Relaxed structures from a DFT study of AlFI2 adsorbed on Al/Ir-terminated IrAl(110)

They can include metastable forms and reference structures, such as a clean host or a free molecule. Learned potentials proposed many of the starting structures, and made any amorphous part.

A slab (Al33FI2Ir32), relaxed in rev-vdW-DF2 with the first 32 atoms held:
68
Lattice="10.4141 0 0 -3.4714 9.8185 0 0 0 22.5" pbc="T T F"
Ir 0.868 1.227 6
Al 3.471 1.227 6
Ir 6.075 1.227 6
Al 8.678 1.227 6
Al 0 3.682 6
Ir 2.603 3.682 6
Al 5.207 3.682 6
Ir 7.81 3.682 6
Ir -0.868 6.136 6
Al 1.736 6.136 6
Ir 4.339 6.136 6
Al 6.943 6.136 6
Al -1.736 8.591 6
Ir 0.868 8.591 6
Al 3.471 8.591 6
Ir 6.075 8.591 6
Al 0 0 8.126
Ir 2.603 0 8.126
Al 5.207 0 8.126
Ir 7.81 0 8.126
Ir -0.868 2.455 8.126
Al 1.736 2.455 8.126
Ir 4.339 2.455 8.126
Al 6.943 2.455 8.126
Al -1.736 4.909 8.126
Ir 0.868 4.909 8.126
Al 3.471 4.909 8.126
Ir 6.075 4.909 8.126
Ir -2.603 7.364 8.126
Al 0 7.364 8.126
Ir 2.603 7.364 8.126
Al 5.207 7.364 8.126
Ir 0.837 1.25 10.218
Ir 6.075 1.218 10.194
Ir 2.605 3.679 10.2
Ir 7.807 3.679 10.21
Ir 4.37 6.108 10.207
Ir -0.884 6.161 10.21
Ir 0.866 8.594 10.191
Ir 6.105 8.573 10.222
Al 3.467 1.229 10.263
Al 8.671 1.219 10.287
Al 0.006 3.693 10.283
Al 5.193 3.657 10.273
Al 1.754 6.146 10.257
Al 6.948 6.143 10.293
Al -1.728 8.611 10.297
Al 3.473 8.572 10.266
Ir 2.636 0.035 12.279
Ir -0.825 2.433 12.348
Ir 4.327 2.422 12.285
Ir 6.088 4.883 12.344
Ir 0.908 4.959 12.259
Ir 2.609 7.354 12.283
Ir 4.323 9.774 12.27
Al 6.92 2.416 12.424
Al -1.699 4.905 12.362
Ir -2.596 7.374 12.383
Al 0.012 0.003 12.464
Al 1.761 2.48 12.516
Al 5.169 7.325 12.501
Al 0.041 7.405 12.497
Al 3.502 4.913 12.554
Al 1.74 9.791 12.57
Al 6.627 4.79 14.68
I 8.954 3.041 14.972
I 7.846 7.194 15.157
F 5.877 4.388 16.112

A slab (Al33FI2Ir32), relaxed in rev-vdW-DF2 with the first 32 atoms held:
68
Lattice="10.4141 0 0 -3.4714 9.8185 0 0 0 22.5" pbc="T T F"
Ir 0.868 1.227 6
Al 3.471 1.227 6
Ir 6.075 1.227 6
Al 8.678 1.227 6
Al 0 3.682 6
Ir 2.603 3.682 6
Al 5.207 3.682 6
Ir 7.81 3.682 6
Ir -0.868 6.136 6
Al 1.736 6.136 6
Ir 4.339 6.136 6
Al 6.943 6.136 6
Al -1.736 8.591 6
Ir 0.868 8.591 6
Al 3.471 8.591 6
Ir 6.075 8.591 6
Al 0 0 8.126
Ir 2.603 0 8.126
Al 5.207 0 8.126
Ir 7.81 0 8.126
Ir -0.868 2.455 8.126
Al 1.736 2.455 8.126
Ir 4.339 2.455 8.126
Al 6.943 2.455 8.126
Al -1.736 4.909 8.126
Ir 0.868 4.909 8.126
Al 3.471 4.909 8.126
Ir 6.075 4.909 8.126
Ir -2.603 7.364 8.126
Al 0 7.364 8.126
Ir 2.603 7.364 8.126
Al 5.207 7.364 8.126
Ir 0.857 1.235 10.193
Ir 6.103 1.215 10.217
Ir 2.581 3.698 10.215
Ir 7.814 3.679 10.2
Ir -0.847 6.114 10.217
Ir 4.313 6.155 10.201
Ir 0.879 8.583 10.2
Ir 6.052 8.607 10.215
Al 3.473 1.23 10.265
Al 8.68 1.233 10.287
Al -0.005 3.678 10.287
Al 5.206 3.686 10.268
Al 1.722 6.126 10.283
Al 6.939 6.136 10.268
Al -1.737 8.589 10.265
Al 3.476 8.607 10.283
Ir 2.584 0.014 12.27
Ir 4.317 2.474 12.265
Ir 9.538 2.46 12.284
Ir 6.064 4.917 12.276
Ir 2.58 7.38 12.329
Ir 7.784 7.378 12.265
Ir 7.768 0.028 12.371
Ir 0.827 4.94 12.371
Al 0.004 -0.001 12.472
Al 5.149 0.024 12.479
Al 1.738 2.451 12.472
Al 6.911 2.484 12.511
Al 3.495 4.927 12.486
Al 8.639 4.929 12.511
Al 5.198 7.336 12.486
Al -0.043 7.411 12.479
Al 2.438 7.482 14.707
I 1.37 4.8 15.09
I 4.608 9.382 15.091
F 1.626 8.054 16.047

A slab (Al33FI2Ir32), relaxed in rev-vdW-DF2 with the first 32 atoms held:
68
Lattice="10.4141 0 0 -3.4714 9.8185 0 0 0 22.5" pbc="T T F"
Ir 0.868 1.227 6
Al 3.471 1.227 6
Ir 6.075 1.227 6
Al 8.678 1.227 6
Al 0 3.682 6
Ir 2.603 3.682 6
Al 5.207 3.682 6
Ir 7.81 3.682 6
Ir -0.868 6.136 6
Al 1.736 6.136 6
Ir 4.339 6.136 6
Al 6.943 6.136 6
Al -1.736 8.591 6
Ir 0.868 8.591 6
Al 3.471 8.591 6
Ir 6.075 8.591 6
Al 0 0 8.126
Ir 2.603 0 8.126
Al 5.207 0 8.126
Ir 7.81 0 8.126
Ir -0.868 2.455 8.126
Al 1.736 2.455 8.126
Ir 4.339 2.455 8.126
Al 6.943 2.455 8.126
Al -1.736 4.909 8.126
Ir 0.868 4.909 8.126
Al 3.471 4.909 8.126
Ir 6.075 4.909 8.126
Ir -2.603 7.364 8.126
Al 0 7.364 8.126
Ir 2.603 7.364 8.126
Al 5.207 7.364 8.126
Ir 0.843 1.241 10.22
Ir 6.093 1.21 10.204
Ir 2.581 3.704 10.21
Ir 7.842 3.657 10.217
Ir -0.829 6.116 10.209
Ir 4.331 6.141 10.204
Ir 0.886 8.583 10.21
Ir 6.064 8.601 10.199
Al 3.467 1.233 10.271
Al 8.68 1.22 10.307
Al -0.001 3.667 10.298
Al 5.208 3.678 10.255
Al 1.751 6.148 10.292
Al 6.955 6.131 10.272
Al -1.732 8.586 10.256
Al 3.474 8.587 10.26
Ir 4.368 2.467 12.262
Ir 6.092 4.87 12.267
Ir -2.57 7.366 12.265
Ir 2.69 7.37 12.318
Ir 4.358 9.729 12.319
Ir -0.874 9.791 12.266
Ir -0.859 2.43 12.393
Ir 0.877 4.897 12.375
Al 5.138 0.044 12.464
Al 1.802 2.434 12.457
Al 6.935 2.426 12.467
Al -1.746 4.942 12.454
Al 3.492 4.89 12.518
Al 5.299 7.291 12.464
Al 0.015 7.356 12.49
Al -3.453 9.78 12.499
Al 0.678 4.664 14.702
I 3.184 8.814 14.71
I -0.85 2.537 15.205
F 1.147 5.342 16.145
